Relaxed structures from a DFT study of a Ge dangling bond (backed by three Ge) near the interface of GeO2 on Ge(001)

They can include metastable forms and reference structures, such as a clean host or a free molecule. Learned potentials proposed many of the starting structures, and made any amorphous part.

A periodic cell (Ge124H5O63, net moment 1 μB), relaxed in HSE06:
192
Lattice="11.3532 0 0 0 11.3532 0 0.4811 -0.3806 28.5721" pbc="T T T"
O 5.002 4.859 0.149
H 4.316 9.286 0.067
O 5.795 0.539 0.585
O 3.174 2.827 0.849
O 8.576 8.259 0.805
Ge 7.199 1.351 1.321
Ge 2.017 7.42 1.306
Ge 9.768 9.485 1.328
Ge 1.98 1.654 1.45
Ge 4.282 4.032 1.532
Ge 10.231 4.392 1.48
Ge 3.854 9.162 1.504
Ge 7.464 7.124 1.653
Ge 0.194 2.772 2.742
Ge 0.191 8.398 2.672
Ge 3.052 11.178 2.717
Ge 8.605 11.195 2.662
Ge 5.919 2.784 2.834
Ge 2.943 5.633 2.766
Ge 5.739 8.352 2.861
Ge 8.782 5.608 2.993
Ge 10.074 1.274 4.085
Ge 4.492 1.257 4.166
Ge 1.553 4.199 4.206
Ge 1.524 9.88 4.156
Ge 7.189 9.861 4.178
Ge 7.281 4.173 4.297
Ge 4.4 6.911 4.284
Ge 10.222 7.05 4.279
Ge 3.024 2.724 5.538
Ge 8.717 2.697 5.597
Ge 2.964 8.425 5.584
Ge 8.677 8.459 5.574
Ge 0.115 11.26 5.592
Ge 5.826 5.544 5.704
Ge 0.204 5.586 5.694
Ge 5.857 11.257 5.664
Ge 1.573 1.334 6.971
Ge 10.105 4.139 7.036
Ge 7.274 7.026 7.012
Ge 4.404 9.823 7.021
Ge 10.068 9.849 7.046
Ge 7.292 1.315 7.056
Ge 4.404 4.102 7.063
Ge 1.613 7.008 7.079
Ge 2.979 -0.091 8.398
Ge 0.185 2.733 8.441
Ge 8.673 5.584 8.412
Ge 0.147 8.413 8.449
Ge 5.844 8.418 8.441
Ge 8.681 -0.096 8.494
Ge 5.853 2.713 8.463
Ge 3.017 5.564 8.481
Ge 4.396 1.3 9.846
Ge 7.266 4.18 9.839
Ge 1.59 9.837 9.832
Ge 10.13 1.323 9.882
Ge 1.582 4.142 9.891
Ge 4.453 6.989 9.88
Ge 10.076 6.982 9.861
Ge 7.241 9.832 9.893
Ge 8.706 2.792 11.242
Ge 0.198 -0.124 11.274
Ge 5.776 -0.115 11.281
Ge 3.019 2.72 11.301
Ge 5.85 5.552 11.293
Ge 11.497 5.569 11.277
Ge 3.021 8.439 11.255
Ge 8.664 8.398 11.296
Ge 7.203 1.397 12.566
Ge 1.591 7.01 12.632
Ge 1.627 1.257 12.714
Ge 4.423 4.156 12.734
Ge 10.105 4.162 12.739
Ge 7.236 6.975 12.721
Ge 10.131 9.813 12.681
Ge 4.382 9.835 12.766
Ge 8.626 -0.03 13.881
Ge 5.852 2.721 14.134
Ge 11.571 2.686 14.077
Ge 2.965 5.606 14.081
Ge 8.68 5.606 14.15
Ge 5.782 8.369 14.143
Ge 11.587 8.389 14.118
Ge 2.99 -0.117 14.268
Ge 7.313 9.866 15.305
Ge 10.062 1.252 15.366
Ge 1.626 4.118 15.486
Ge 10.183 6.968 15.548
Ge 4.52 1.265 15.641
Ge 7.26 4.167 15.55
Ge 4.273 7.023 15.614
Ge 1.555 9.776 15.721
Ge 9.172 8.95 16.555
Ge 10.89 10.772 16.72
Ge 8.945 2.888 16.774
Ge 6.022 -0.224 16.896
Ge 3.335 3.032 16.906
Ge 11.349 5.267 16.878
Ge 5.641 5.454 16.867
O 10.094 4.102 17.297
Ge 2.949 8.401 17.276
O 4.494 4.247 17.494
H 6.911 0.627 17.8
H 0.592 5.645 18.214
O 6.398 6.409 18.162
O 8.422 8.818 18.164
O 10.817 0.144 18.35
O 8.455 2.159 18.315
O 2.542 2.454 18.377
Ge 4.704 9.717 18.384
O 2.092 7.437 18.568
O 10.682 7.497 19.331
O 3.966 11.053 19.274
O 6.749 3.891 19.561
O 5.519 8.714 19.601
Ge 6.367 7.198 19.721
Ge 9.201 8.392 19.659
O 1.103 9.726 19.682
Ge 8.247 3.003 19.817
Ge 0.96 7.994 19.792
Ge 11.082 10.782 19.908
Ge 2.617 2.94 20.048
O 9.64 3.971 20.178
O 3.858 4.137 20.274
O 1.125 3.726 20.445
O 7.963 7.454 20.425
O 9.718 9.84 20.497
Ge 5.51 4.395 20.704
Ge 3.978 0.208 20.927
O 5.64 6.12 20.902
O 11.521 0.697 20.98
O 2.884 1.55 21.058
O 8.029 1.898 21.145
Ge 10.971 3.873 21.295
O 5.597 0.691 21.353
O 1.23 7.576 21.463
O 3.512 10.221 21.926
Ge 6.574 1.909 22.111
O 10.914 5.403 22.078
O 5.886 3.517 22.166
O 10.713 2.73 22.577
O 5.663 8.381 22.597
Ge 11.263 1.083 22.659
Ge 0.422 6.721 22.768
Ge 4.425 9.481 23.207
O 10.105 -0.033 23.266
O 3.394 2.889 23.635
O 10.436 7.528 23.601
O 1.301 1.016 23.708
O 6.975 1.531 23.745
O 7.694 6.404 23.715
Ge 6.106 7.154 23.787
O 1.708 6.264 23.857
H 3.913 3.598 24.026
O 4.663 6.129 23.993
O 3.245 8.611 24.153
O 5.051 10.805 24.154
Ge 2.109 2.264 24.62
Ge 9.231 6.709 24.602
Ge 3.173 6.919 24.567
O 7.937 10.378 24.621
Ge 6.57 0.107 24.654
Ge 9.54 -0.283 24.904
O 1.014 3.571 24.965
O 10.044 5.248 25.119
O 6.037 8.217 25.181
O 10.458 9.78 25.609
H 9.525 0.984 25.734
O 2.823 1.53 26.031
Ge 11.211 4.308 26.021
O 8.727 7.617 26.019
O 6.417 0.666 26.301
O 3.032 6.631 26.286
Ge 7.096 8.007 26.532
O 1.684 10.234 26.469
O 10.341 2.996 26.79
O 0.486 7.756 26.943
Ge 11.539 9.464 26.91
Ge 2.666 0.166 27.084
O 0.754 5.122 27.301
O 6.404 6.606 27.292
Ge 1.71 6.607 27.46
O 6.896 9.447 27.494
O 4.197 10.77 27.465
Ge 5.934 10.927 27.559
O 8.096 4.33 27.681
Ge 9.335 3.203 28.22
Ge 6.949 5.415 28.449
O 1.801 0.663 28.514
O 8.594 1.632 28.53
O 10.851 9.925 28.451

A periodic cell (Ge124H5O63, charge -1), relaxed in HSE06:
192
Lattice="11.3532 0 0 0 11.3532 0 0.4811 -0.3806 28.5721" pbc="T T T"
O 8.201 2.07 0.046
H 4.318 9.305 0.094
O 4.986 4.867 0.158
O 5.832 0.581 0.582
O 8.542 8.261 0.829
O 3.166 2.814 0.871
Ge 7.234 1.386 1.345
Ge 10.533 4.751 1.322
Ge 2.008 7.414 1.322
Ge 9.747 9.473 1.35
Ge 1.929 1.685 1.488
Ge 4.273 4.029 1.541
Ge 3.839 9.166 1.525
Ge 7.463 7.099 1.699
Ge 0.085 2.852 2.659
Ge 0.167 8.369 2.685
Ge 3.02 11.189 2.727
Ge 8.601 11.198 2.687
Ge 2.922 5.619 2.779
Ge 5.914 2.788 2.853
Ge 8.822 5.52 2.929
Ge 5.728 8.345 2.875
Ge 10.093 1.297 4.068
Ge 4.474 1.256 4.168
Ge 1.509 4.165 4.184
Ge 1.503 9.869 4.159
Ge 7.175 9.856 4.186
Ge 7.284 4.196 4.29
Ge 4.383 6.904 4.29
Ge 10.165 7.015 4.269
Ge 3.003 2.727 5.532
Ge 8.702 2.692 5.583
Ge 2.946 8.419 5.587
Ge 8.665 8.452 5.577
Ge 0.096 11.26 5.585
Ge 5.813 5.537 5.704
Ge 0.189 5.579 5.677
Ge 5.843 11.258 5.667
Ge 1.56 1.327 6.965
Ge 10.092 4.134 7.025
Ge 7.257 7.023 7.011
Ge 4.389 9.819 7.018
Ge 10.056 9.848 7.043
Ge 7.284 1.316 7.053
Ge 4.387 4.099 7.06
Ge 1.591 6.997 7.073
Ge 2.965 -0.094 8.395
Ge 0.17 2.728 8.434
Ge 8.66 5.578 8.406
Ge 5.83 8.415 8.44
Ge 11.485 8.408 8.443
Ge 8.667 -0.099 8.491
Ge 5.838 2.71 8.458
Ge 3 5.56 8.477
Ge 4.384 1.296 9.842
Ge 7.253 4.175 9.834
Ge 1.577 9.831 9.826
Ge 10.117 1.319 9.878
Ge 1.568 4.136 9.887
Ge 4.437 6.985 9.875
Ge 10.061 6.977 9.857
Ge 7.228 9.829 9.891
Ge 8.694 2.788 11.238
Ge 5.763 -0.119 11.278
Ge 11.539 -0.129 11.268
Ge 3.006 2.715 11.297
Ge 5.838 5.548 11.287
Ge 11.482 5.563 11.272
Ge 3.008 8.435 11.251
Ge 8.651 8.393 11.293
Ge 7.192 1.392 12.562
Ge 1.577 7.005 12.626
Ge 1.616 1.25 12.71
Ge 4.412 4.152 12.727
Ge 10.093 4.157 12.734
Ge 7.223 6.97 12.716
Ge 10.12 9.809 12.676
Ge 4.37 9.83 12.762
Ge 8.616 -0.034 13.878
Ge 5.842 2.718 14.128
Ge 11.559 2.68 14.072
Ge 2.953 5.602 14.075
Ge 8.667 5.6 14.144
Ge 5.771 8.366 14.138
Ge 11.577 8.385 14.112
Ge 2.979 -0.123 14.265
Ge 7.305 9.86 15.301
Ge 10.053 1.247 15.364
Ge 1.617 4.112 15.479
Ge 7.251 4.162 15.547
Ge 10.172 6.962 15.539
Ge 4.511 1.261 15.633
Ge 4.261 7.018 15.608
Ge 1.546 9.768 15.719
Ge 9.164 8.943 16.55
Ge 10.881 10.764 16.714
Ge 8.936 2.883 16.773
Ge 6.015 -0.226 16.888
Ge 3.328 3.027 16.898
Ge 11.34 5.264 16.868
Ge 5.631 5.45 16.859
O 10.085 4.1 17.294
Ge 2.942 8.392 17.274
O 4.487 4.242 17.49
H 6.901 0.623 17.798
H 0.584 5.645 18.203
O 6.386 6.412 18.152
O 8.423 8.806 18.163
O 10.805 0.131 18.347
O 8.455 2.163 18.322
O 2.541 2.446 18.372
Ge 4.698 9.716 18.376
O 2.095 7.424 18.573
O 10.684 7.479 19.337
O 3.967 11.057 19.265
O 6.756 3.906 19.563
O 5.524 8.72 19.595
Ge 6.361 7.198 19.713
Ge 9.201 8.376 19.657
O 1.098 9.711 19.67
Ge 8.254 3.016 19.82
Ge 0.962 7.979 19.797
Ge 11.078 10.767 19.903
Ge 2.619 2.936 20.041
O 9.645 3.988 20.181
O 3.86 4.131 20.268
O 1.125 3.721 20.43
O 7.959 7.439 20.417
O 9.717 9.824 20.496
Ge 5.51 4.399 20.703
Ge 3.99 0.214 20.918
O 5.622 6.126 20.889
O 11.524 0.678 20.973
O 2.889 1.549 21.053
O 8.037 1.913 21.148
O 5.608 0.714 21.325
Ge 10.979 3.872 21.296
O 1.237 7.572 21.468
O 3.542 10.218 21.909
Ge 6.581 1.918 22.113
O 10.943 5.397 22.086
O 5.89 3.525 22.165
O 10.71 2.711 22.554
O 5.696 8.388 22.605
Ge 11.278 1.071 22.653
Ge 0.44 6.719 22.785
Ge 4.452 9.489 23.2
O 10.117 -0.03 23.279
O 10.45 7.531 23.603
O 1.341 0.988 23.663
O 6.984 1.538 23.743
O 3.411 2.872 23.666
O 7.712 6.414 23.721
Ge 6.128 7.168 23.809
O 1.735 6.27 23.865
O 4.682 6.148 24.001
H 3.928 3.567 24.082
O 3.259 8.627 24.131
O 5.078 10.822 24.132
Ge 2.107 2.233 24.622
Ge 9.248 6.713 24.617
Ge 3.195 6.943 24.579
O 7.961 10.39 24.627
Ge 6.592 0.114 24.663
Ge 9.564 -0.273 24.925
O 0.952 3.498 24.898
O 10.062 5.249 25.101
O 6.061 8.232 25.199
O 10.493 9.79 25.613
H 9.55 0.996 25.754
O 2.795 1.504 26.043
Ge 11.213 4.278 26.002
O 8.743 7.631 26.025
O 6.435 0.673 26.303
O 3.069 6.711 26.3
O 1.708 10.194 26.519
Ge 7.112 8.007 26.562
O 10.333 3.02 26.817
Ge 11.543 9.447 26.938
O 0.474 7.735 26.954
Ge 2.671 0.15 27.121
O 0.872 5.094 27.18
O 6.425 6.599 27.301
Ge 1.73 6.609 27.461
O 6.917 9.46 27.504
O 4.224 10.779 27.459
Ge 5.958 10.943 27.576
O 8.104 4.32 27.734
Ge 9.426 3.288 28.338
O 1.804 0.644 28.541
Ge 6.955 5.406 28.479
O 10.829 9.907 28.463

A periodic cell (Ge124H5O63, charge +1), relaxed in HSE06:
192
Lattice="11.3532 0 0 0 11.3532 0 0.4811 -0.3806 28.5721" pbc="T T T"
H 4.317 9.267 0.046
O 5.011 4.845 0.141
O 5.756 0.514 0.578
O 3.177 2.835 0.832
O 8.6 8.243 0.797
Ge 7.161 1.306 1.312
Ge 2.025 7.419 1.292
Ge 9.781 9.483 1.311
Ge 2.02 1.622 1.408
Ge 4.286 4.03 1.526
Ge 3.869 9.152 1.486
Ge 10.006 4.127 1.633
Ge 7.463 7.126 1.625
Ge 8.598 11.178 2.645
Ge 0.209 8.411 2.658
Ge 3.076 11.167 2.705
Ge 0.284 2.75 2.768
Ge 5.919 2.774 2.825
Ge 2.96 5.643 2.759
Ge 5.75 8.356 2.852
Ge 8.773 5.649 3.026
Ge 10.04 1.283 4.077
Ge 1.533 9.893 4.144
Ge 4.497 1.254 4.164
Ge 1.587 4.231 4.229
Ge 7.194 9.858 4.178
Ge 7.268 4.148 4.316
Ge 4.407 6.925 4.279
Ge 10.264 7.07 4.288
Ge 3.038 2.723 5.544
Ge 0.13 -0.074 5.581
Ge 8.726 2.703 5.617
Ge 2.969 8.439 5.58
Ge 8.684 8.461 5.571
Ge 0.214 5.592 5.713
Ge 5.83 5.562 5.704
Ge 5.861 11.255 5.664
Ge 1.579 1.344 6.976
Ge 7.287 7.032 7.016
Ge 4.409 9.827 7.025
Ge 10.073 9.864 7.035
Ge 7.288 1.313 7.063
Ge 4.415 4.107 7.066
Ge 10.115 4.147 7.051
Ge 1.627 7.023 7.085
Ge 2.984 -0.087 8.402
Ge 8.678 5.591 8.422
Ge 0.156 8.43 8.448
Ge 5.851 8.422 8.443
Ge 8.689 -0.092 8.496
Ge 0.194 2.738 8.451
Ge 5.859 2.721 8.469
Ge 3.028 5.572 8.484
Ge 4.397 1.308 9.85
Ge 7.271 4.186 9.847
Ge 1.595 9.846 9.839
Ge 10.135 1.327 9.887
Ge 1.59 4.151 9.897
Ge 4.462 6.996 9.885
Ge 10.081 6.997 9.862
Ge 7.245 9.839 9.895
Ge 8.71 2.797 11.247
Ge 0.202 -0.117 11.281
Ge 5.78 -0.108 11.282
Ge 3.025 2.729 11.307
Ge 5.855 5.558 11.301
Ge 11.504 5.582 11.279
Ge 3.027 8.444 11.259
Ge 8.669 8.406 11.3
Ge 7.206 1.404 12.57
Ge 1.597 7.018 12.638
Ge 1.631 1.265 12.719
Ge 4.427 4.162 12.741
Ge 10.109 4.172 12.739
Ge 7.239 6.983 12.725
Ge 10.134 9.819 12.687
Ge 4.386 9.843 12.769
Ge 8.627 -0.024 13.885
Ge 5.855 2.725 14.14
Ge 11.575 2.695 14.08
Ge 2.969 5.611 14.088
Ge 0.238 8.396 14.122
Ge 5.784 8.376 14.147
Ge 8.684 5.614 14.154
Ge 2.994 -0.11 14.273
Ge 7.314 9.873 15.309
Ge 10.065 1.26 15.366
Ge 1.628 4.125 15.492
Ge 4.523 1.27 15.649
Ge 7.261 4.174 15.552
Ge 4.276 7.029 15.619
Ge 10.187 6.976 15.553
Ge 1.558 9.783 15.724
Ge 9.174 8.958 16.558
Ge 10.893 10.781 16.722
Ge 8.945 2.893 16.775
Ge 6.023 -0.222 16.904
Ge 3.335 3.036 16.914
Ge 11.349 5.273 16.885
Ge 5.642 5.458 16.874
O 10.092 4.109 17.296
Ge 2.951 8.407 17.279
O 4.494 4.253 17.495
H 6.915 0.632 17.803
H 0.59 5.647 18.222
O 6.401 6.407 18.169
O 8.419 8.824 18.163
O 8.452 2.157 18.31
O 10.825 0.152 18.351
O 2.539 2.458 18.382
Ge 4.707 9.717 18.393
O 2.088 7.441 18.562
O 10.68 7.503 19.324
O 3.967 11.052 19.281
O 6.742 3.882 19.56
O 5.515 8.709 19.608
Ge 6.369 7.196 19.729
Ge 9.199 8.398 19.658
O 1.106 9.729 19.686
Ge 8.24 2.996 19.815
Ge 0.957 7.997 19.788
Ge 11.085 10.786 19.909
Ge 2.615 2.941 20.055
O 9.636 3.96 20.175
O 3.854 4.141 20.278
O 7.964 7.46 20.429
O 1.122 3.727 20.455
O 9.719 9.846 20.495
Ge 5.508 4.391 20.705
Ge 3.971 0.203 20.934
O 5.65 6.114 20.913
O 11.523 0.701 20.984
O 2.883 1.549 21.063
O 8.022 1.888 21.141
Ge 10.963 3.869 21.295
O 5.59 0.671 21.377
O 1.221 7.572 21.46
O 3.494 10.218 21.935
Ge 6.569 1.902 22.109
O 10.894 5.397 22.082
O 5.88 3.508 22.166
O 10.709 2.733 22.587
O 5.646 8.371 22.595
Ge 11.253 1.084 22.659
Ge 0.411 6.714 22.759
Ge 4.408 9.471 23.209
O 10.1 -0.045 23.256
O 3.371 2.908 23.613
O 10.43 7.513 23.612
O 1.274 1.028 23.734
O 6.971 1.525 23.746
O 7.682 6.388 23.719
Ge 6.092 7.138 23.776
O 1.692 6.253 23.854
H 3.896 3.618 23.994
O 4.651 6.111 23.993
O 3.236 8.596 24.164
O 5.035 10.788 24.17
Ge 6.557 0.1 24.643
Ge 2.107 2.277 24.617
Ge 9.221 6.693 24.599
Ge 3.159 6.9 24.559
O 7.921 10.365 24.617
Ge 9.525 -0.297 24.886
O 1.043 3.597 25.021
O 10.025 5.232 25.15
O 6.024 8.203 25.173
O 10.431 9.763 25.607
H 9.514 0.967 25.72
O 2.845 1.529 26.013
Ge 11.211 4.319 26.044
O 8.719 7.598 26.023
O 6.408 0.656 26.297
O 3.004 6.587 26.279
O 1.665 10.239 26.437
Ge 7.088 8.002 26.515
O 10.367 2.978 26.816
Ge 11.529 9.464 26.892
Ge 2.661 0.159 27.047
O 0.481 7.758 26.956
O 6.388 6.607 27.29
O 0.695 5.13 27.375
Ge 1.698 6.602 27.462
O 6.885 9.434 27.492
O 4.178 10.748 27.459
Ge 5.915 10.908 27.539
O 8.095 4.329 27.659
Ge 9.272 3.146 28.16
Ge 6.94 5.415 28.43
O 10.855 9.934 28.441
O 1.802 0.665 28.486
O 8.554 1.585 28.506
